Relaxed structures: Pd(001) on Bi2O3(−101) (bismite structure)

The metal film is strained to fit the substrate, and the learned potential PET-MAD placed it. DFT then relaxed the substrate's upper half and the film's two nearest planes, with the rest of the film rigid.

The substrate's slab alone (16 Bi and 24 O atoms), relaxed in r2SCAN+rVV10:
40
Lattice="7.4915 0 0 0 8.0783 0 0 0 28.0078" pbc="T T F"
Bi 1.277 2.805 5.5
Bi 4.377 0.269 5.749
O 3.703 2.321 5.659
Bi 4.543 4.333 5.652
O 2.112 4.674 5.866
Bi 0.209 6.964 5.895
O 6.667 3.661 6.012
O 6.638 0.761 6.08
O 2.162 7.915 6.366
O 5.519 6.319 6.51
O 1.11 2.402 7.571
O 4.345 0.461 7.842
Bi 6.369 2.328 7.797
O 4.498 4.21 7.813
O 0.348 6.73 7.961
Bi 1.833 4.733 8.411
Bi 2.276 0.233 8.463
Bi 5.592 5.94 8.602
O 7.208 4.432 9.211
O 2.94 6.463 9.43
O 6.302 1.779 10.502
O 2.409 3.874 10.458
Bi 4.059 2.118 11.021
Bi 0.149 3.444 11.293
Bi 7.147 7.907 11.278
O 1.419 1.419 11.666
Bi 3.115 5.653 11.704
O 4.968 3.945 11.823
O 5.044 7.693 11.837
O 0.829 5.817 12.011
O 3.892 1.81 13.088
O 7.272 0.115 13.376
O 2.652 4.428 13.546
Bi 1.694 1.223 13.74
O 7.249 3.584 13.69
O 2.694 7.401 13.685
Bi 4.92 7.855 13.936
Bi 4.997 3.811 13.994
O 5.567 5.827 14.045
Bi 0.817 5.463 14.085

The substrate's slab alone (16 Bi and 24 O atoms), relaxed in r2SCAN+rVV10:
40
Lattice="7.4915 0 0 0 8.0783 0 0 0 28.0078" pbc="T T F"
Bi 1.277 2.805 5.5
Bi 4.377 0.269 5.749
O 3.703 2.321 5.659
Bi 4.543 4.333 5.652
O 2.112 4.674 5.866
Bi 0.209 6.964 5.895
O 6.667 3.661 6.012
O 6.638 0.761 6.08
O 2.162 7.915 6.366
O 5.519 6.319 6.51
O 1.11 2.402 7.571
O 4.345 0.461 7.842
Bi 6.369 2.328 7.797
O 4.498 4.21 7.813
O 0.348 6.73 7.961
Bi 1.833 4.733 8.411
Bi 2.276 0.233 8.463
Bi 5.592 5.94 8.602
O 7.208 4.432 9.211
O 2.94 6.463 9.43
O 6.355 1.769 10.449
O 2.437 3.872 10.459
Bi 4.057 2.159 10.993
Bi 7.168 7.912 11.227
Bi 0.17 3.438 11.278
O 1.496 1.413 11.627
Bi 3.125 5.697 11.712
O 5.024 3.947 11.804
O 5.079 7.691 11.802
O 0.859 5.805 12.006
O 3.937 1.826 13.066
O 7.298 0.143 13.322
O 2.719 4.444 13.55
O 2.754 7.395 13.616
Bi 1.746 1.203 13.699
O 7.295 3.574 13.673
Bi 4.982 7.86 13.898
Bi 4.989 3.821 13.973
O 5.641 5.834 14.003
Bi 0.798 5.435 14.077

The strained film alone (32 Pd atoms), relaxed in r2SCAN+rVV10:
32
Lattice="7.4915 0 0 0 8.0783 0 0 0 28.0078" pbc="T T F"
Pd 0.492 0.021 16.185
Pd 4.238 0.021 16.185
Pd 2.365 2.04 16.185
Pd 6.11 2.04 16.185
Pd 0.492 4.06 16.185
Pd 4.238 4.06 16.185
Pd 2.365 6.079 16.185
Pd 6.11 6.079 16.185
Pd 2.365 0.021 18.118
Pd 6.111 0.021 18.118
Pd 0.492 2.04 18.118
Pd 4.238 2.04 18.118
Pd 2.365 4.06 18.118
Pd 6.111 4.06 18.118
Pd 0.492 6.08 18.118
Pd 4.238 6.08 18.118
Pd 0.493 0.022 20.05
Pd 4.239 0.022 20.05
Pd 2.366 2.042 20.05
Pd 6.112 2.042 20.05
Pd 0.493 4.061 20.05
Pd 4.239 4.061 20.05
Pd 2.366 6.081 20.05
Pd 6.112 6.081 20.05
Pd 2.366 0.022 21.996
Pd 6.112 0.022 21.996
Pd 0.493 2.042 21.996
Pd 4.239 2.042 21.996
Pd 2.366 4.061 21.996
Pd 6.112 4.061 21.996
Pd 0.493 6.081 21.996
Pd 4.239 6.081 21.996
